Relaxed structures: P21/c Ca3WO6(10-1) on F-43m InP(110)

1 cell of Ca3WO6(10-1) on 2 of InP(110), with [010] along [001]; the film is strained by +4.5% and +1.3% in the plane and −2.0% along its normal. The learned potential PET-MAD placed the film on the substrate, for up to three pairs of terminations. DFT then relaxed up to 6 Å on each side of the interface, with the rest of the substrate held and the rest of the film rigid, and the same atoms of each slab alone.

The interface (21 Ca, 22 In, 42 O, 22 P and 7 W atoms), relaxed in r2SCAN+rVV10:
114
Lattice="0 5.886 0 -8.3241 0 0 0 0 56" pbc="T T F"
P -6.245 4.235 7.557
P -2.083 4.235 7.557
In -4.165 5.468 8.218
In -0.003 5.468 8.218
In -6.24 2.93 9.777
In -2.079 2.93 9.777
P -8.322 1.466 9.877
P -4.16 1.466 9.877
P -6.242 4.383 11.911
P -2.08 4.383 11.911
In -8.322 5.865 11.971
In -4.16 5.865 11.971
P -4.162 1.472 14.017
P 0 1.472 14.017
In -6.243 2.943 14.017
In -2.081 2.943 14.017
In -4.162 0 16.098
In 0 0 16.098
P -6.243 4.415 16.098
P -2.081 4.415 16.098
P -4.162 1.472 18.179
P 0 1.472 18.179
In -6.243 2.943 18.179
In -2.081 2.943 18.179
In -4.162 0 20.26
In 0 0 20.26
P -6.243 4.415 20.26
P -2.081 4.415 20.26
P -4.162 1.472 22.341
P 0 1.472 22.341
In -6.243 2.943 22.341
In -2.081 2.943 22.341
P -6.24 4.395 24.441
P -2.083 4.406 24.438
In -8.318 5.876 24.408
In -4.166 5.873 24.408
P -8.322 1.506 26.456
P -4.162 1.45 26.497
In -2.098 2.935 26.536
In -6.224 2.953 26.565
In -0.018 5.694 28.312
In -4.139 5.692 28.42
P -2.067 4.205 28.733
P -6.258 4.283 28.727
O -0.044 0.628 30.244
O -3.939 1.04 30.275
Ca -8.3 2.719 30.853
Ca -1.975 5.827 31.202
Ca -6.458 5.87 31.256
O -5.954 2.305 31.381
W -4.103 2.404 31.573
O -2.188 2.285 31.806
O -4.147 4.237 31.844
O -7.821 4.333 32.383
O -7.767 1.038 33.072
O -4.293 1.572 33.182
O -1.748 5.571 33.486
Ca -6.403 2.688 33.872
W -8.218 5.322 33.965
Ca -4.047 5.286 34.029
Ca -1.957 2.014 34.142
O -6.346 5.003 34.519
O -0.363 3.638 34.87
O -3.529 3.438 35.19
O -0.236 0.433 35.563
O -3.396 0.754 35.796
O -5.832 2.024 36.089
Ca -1.853 4.946 36.587
Ca -8.172 2.355 36.7
W -4.012 2.356 36.699
Ca -6.166 5.65 36.815
O -2.189 2.686 37.308
O -4.625 3.957 37.605
O -7.785 4.278 37.835
O -4.421 1.335 38.266
O -7.569 1.014 38.499
O -1.689 5.631 38.795
Ca -6.029 2.71 39.29
W -8.192 5.299 39.403
Ca -4.032 5.301 39.406
Ca -2.029 2.002 39.515
O -6.367 4.971 40.012
O -0.488 3.696 40.306
O -3.637 3.379 40.541
O -0.272 0.433 40.97
O -3.432 0.754 41.203
O -5.867 2.024 41.496
Ca -1.888 4.946 41.993
Ca -8.208 2.355 42.107
W -4.047 2.356 42.106
Ca -6.202 5.65 42.222
O -2.225 2.686 42.715
O -4.661 3.957 43.012
O -7.821 4.278 43.242
O -4.493 1.273 43.629
O -7.612 1.031 43.876
O -1.729 5.614 44.217
Ca -6.08 2.66 44.673
W -8.189 5.305 44.826
Ca -4.015 5.308 44.829
Ca -1.761 2.021 44.898
O -6.37 4.954 45.398
O -3.839 3.13 45.651
O -0.43 3.722 45.725
O -0.321 0.548 46.279
O -5.879 1.835 46.998
O -3.689 0.417 47.085
W -3.987 2.317 47.268
Ca -8.06 2.462 47.627
O -2.157 2.507 47.637
Ca -1.583 4.956 47.587
Ca -6.029 5.317 47.653
O -4.485 3.567 48.447
O -7.934 4.51 48.395

The strained slab of P21/c Ca3WO6(10-1) alone (21 Ca, 42 O and 7 W atoms), relaxed in r2SCAN+rVV10:
70
Lattice="0 5.886 0 -8.3241 0 0 0 0 32" pbc="T T F"
O -3.551 1.197 6.949
O -0.143 0.241 7.024
Ca -2.039 5.31 7.746
O -5.906 2.215 7.77
Ca -0.011 2.272 7.798
Ca -6.497 5.666 7.819
W -4.08 2.422 8.136
O -4.383 4.321 8.307
O -2.192 2.905 8.45
O -7.741 4.188 9.129
O -7.622 1.016 9.686
O -4.233 1.601 9.749
O -1.692 5.678 10.003
Ca -6.298 2.718 10.513
W -8.204 5.318 10.585
Ca -4.051 5.323 10.587
Ca -1.996 2.081 10.739
O -6.338 5.009 11.196
O -0.455 3.709 11.534
O -3.574 3.468 11.777
O -0.245 0.459 12.167
O -3.405 0.78 12.4
O -5.841 2.05 12.693
Ca -1.862 4.972 13.191
Ca -8.181 2.381 13.304
W -4.021 2.382 13.304
Ca -6.175 5.676 13.419
O -2.199 2.712 13.912
O -4.635 3.983 14.21
O -7.794 4.304 14.44
O -4.43 1.361 14.871
O -7.579 1.04 15.104
O -1.699 5.657 15.399
Ca -6.038 2.736 15.895
W -8.201 5.325 16.008
Ca -4.041 5.327 16.011
Ca -2.038 2.028 16.12
O -6.377 4.997 16.616
O -0.497 3.722 16.91
O -3.646 3.405 17.146
O -0.281 0.459 17.574
O -3.441 0.78 17.807
O -5.877 2.05 18.1
Ca -1.898 4.972 18.598
Ca -8.217 2.381 18.711
W -4.056 2.382 18.711
Ca -6.211 5.676 18.826
O -2.234 2.712 19.319
O -4.67 3.983 19.616
O -7.83 4.304 19.847
O -4.502 1.298 20.234
O -7.622 1.057 20.48
O -1.738 5.64 20.822
Ca -6.09 2.686 21.277
W -8.198 5.331 21.43
Ca -4.024 5.334 21.433
Ca -1.771 2.047 21.502
O -6.379 4.98 22.003
O -3.848 3.156 22.256
O -0.44 3.748 22.329
O -0.33 0.574 22.883
O -5.888 1.861 23.602
O -3.698 0.443 23.69
W -3.996 2.343 23.872
Ca -8.07 2.488 24.231
O -2.167 2.533 24.242
Ca -1.593 4.981 24.191
Ca -6.038 5.343 24.257
O -7.944 4.536 25
O -4.495 3.593 25.051

The interface (21 Ca, 22 In, 42 O, 22 P and 7 W atoms), relaxed in r2SCAN+rVV10:
114
Lattice="0 5.886 0 -8.3241 0 0 0 0 56" pbc="T T F"
P -6.245 4.235 7.194
P -2.083 4.235 7.194
In -4.165 5.468 7.855
In -0.003 5.468 7.855
In -6.24 2.93 9.414
In -2.079 2.93 9.414
P -8.322 1.466 9.514
P -4.16 1.466 9.514
P -6.242 4.383 11.548
P -2.08 4.383 11.548
In -8.322 5.865 11.608
In -4.16 5.865 11.608
P -4.162 1.472 13.654
P 0 1.472 13.654
In -6.243 2.943 13.654
In -2.081 2.943 13.654
In -4.162 0 15.735
In 0 0 15.735
P -6.243 4.415 15.735
P -2.081 4.415 15.735
P -4.162 1.472 17.816
P 0 1.472 17.816
In -6.243 2.943 17.816
In -2.081 2.943 17.816
In -4.162 0 19.897
In 0 0 19.897
P -6.243 4.415 19.897
P -2.081 4.415 19.897
P -4.162 1.472 21.978
P 0 1.472 21.978
In -6.243 2.943 21.978
In -2.081 2.943 21.978
In -0.029 5.846 24.006
In -4.141 5.882 24.048
P -6.237 4.415 24.056
P -2.095 4.364 24.115
P -0.049 1.513 26.05
In -6.221 2.885 26.113
P -4.155 1.422 26.152
In -2.144 2.969 26.302
In -8.279 5.499 27.639
In -4.245 5.69 28.148
P -6.312 4.175 28.266
P -2.038 4.375 28.514
O -4.397 1.287 29.668
O -4.593 4.613 30.588
O -6.779 0.238 30.94
Ca -3.185 2.94 31.061
Ca -0.788 0.449 31.222
Ca -6.791 3.706 31.232
W -4.932 0.409 31.27
O -2.98 0.739 31.782
O -5.303 2.191 32.071
O -0.278 2.43 32.15
O -0.152 5.016 32.896
O -5.141 5.486 32.997
O -2.535 3.683 33.229
Ca -6.947 0.818 33.721
W -0.727 3.394 33.794
Ca -4.895 3.426 33.928
Ca -2.897 0.094 33.961
O -7.204 3.084 34.391
O -1.243 1.76 34.676
O -4.397 1.528 35.037
O -1.067 4.408 35.399
O -4.227 4.729 35.632
O -6.663 0.113 35.925
Ca -2.684 3.035 36.423
W -4.843 0.445 36.536
Ca -0.679 0.444 36.536
Ca -6.997 3.739 36.651
O -3.021 0.775 37.144
O -5.457 2.046 37.441
O -0.292 2.367 37.672
O -5.253 5.31 38.102
O -0.076 4.989 38.336
O -2.521 3.72 38.631
Ca -6.86 0.799 39.127
Ca -4.863 3.39 39.242
W -0.699 3.388 39.239
Ca -2.86 0.091 39.352
O -7.199 3.06 39.848
O -1.319 1.785 40.142
O -4.468 1.468 40.378
O -1.103 4.408 40.806
O -4.263 4.729 41.039
O -6.699 0.113 41.332
Ca -2.72 3.035 41.83
W -4.879 0.445 41.943
Ca -0.715 0.444 41.943
Ca -7.033 3.739 42.058
O -3.056 0.775 42.551
O -5.492 2.046 42.848
O -0.328 2.367 43.079
O -5.287 5.288 43.471
O -0.109 4.982 43.833
O -2.514 3.693 44.124
Ca -4.831 3.356 44.514
Ca -6.716 0.779 44.673
W -0.654 3.356 44.673
Ca -2.986 0.095 44.789
O -7.166 3.059 45.239
O -1.266 1.692 45.521
O -4.551 1.469 45.698
O -4.409 4.663 46.332
O -1.075 4.194 46.392
O -6.739 0.191 46.88
Ca -2.994 2.933 46.929
Ca -0.681 0.32 47.166
Ca -6.351 3.785 47.317
W -4.779 0.472 47.53
O -2.903 0.673 47.679
O -5.1 2.127 48.205
O -5.193 5.221 48.821

The strained slab of P21/c Ca3WO6(10-1) alone (21 Ca, 42 O and 7 W atoms), relaxed in r2SCAN+rVV10:
70
Lattice="0 5.886 0 -8.3241 0 0 0 0 33.6" pbc="T T F"
O -4.518 1.533 7.218
O -4.63 4.631 7.841
O -6.817 0.224 8.38
W -4.939 0.403 8.516
Ca -3.373 2.972 8.716
Ca -0.727 0.552 8.861
Ca -6.731 3.837 9.111
O -2.984 0.684 9.165
O -5.303 2.113 9.707
O -0.313 2.553 9.655
O -5.168 5.303 10.351
O -0.136 5.067 10.507
O -2.555 3.702 10.798
Ca -6.741 0.792 11.241
Ca -3.006 0.095 11.372
W -0.745 3.405 11.369
Ca -4.891 3.412 11.527
O -7.21 3.072 11.92
O -1.292 1.782 12.214
O -4.437 1.478 12.564
O -1.069 4.4 12.958
O -4.229 4.721 13.191
O -6.665 0.105 13.484
Ca -2.686 3.027 13.982
W -4.845 0.437 14.095
Ca -0.681 0.436 14.095
Ca -6.999 3.731 14.21
O -3.022 0.767 14.703
O -5.458 2.039 15.001
O -0.294 2.359 15.231
O -5.254 5.302 15.662
O -0.078 4.982 15.895
O -2.522 3.712 16.19
Ca -6.862 0.791 16.686
Ca -4.865 3.382 16.802
W -0.701 3.38 16.799
Ca -2.862 0.083 16.911
O -7.2 3.052 17.407
O -1.321 1.778 17.701
O -4.47 1.46 17.937
O -1.105 4.4 18.365
O -4.265 4.721 18.598
O -6.7 0.105 18.891
Ca -2.722 3.027 19.389
W -4.88 0.437 19.502
Ca -0.717 0.436 19.502
Ca -7.035 3.731 19.617
O -3.058 0.767 20.11
O -5.494 2.039 20.408
O -0.33 2.359 20.638
O -5.289 5.281 21.031
O -0.11 4.974 21.393
O -2.515 3.685 21.684
Ca -4.833 3.349 22.073
Ca -6.717 0.771 22.232
W -0.656 3.349 22.232
Ca -2.988 0.087 22.348
O -7.167 3.052 22.798
O -1.268 1.685 23.081
O -4.553 1.461 23.257
O -4.411 4.656 23.891
O -1.077 4.187 23.952
O -6.741 0.183 24.439
Ca -2.995 2.925 24.488
Ca -0.683 0.312 24.726
Ca -6.352 3.777 24.877
W -4.781 0.464 25.089
O -2.905 0.665 25.239
O -5.102 2.119 25.764
O -5.195 5.213 26.381
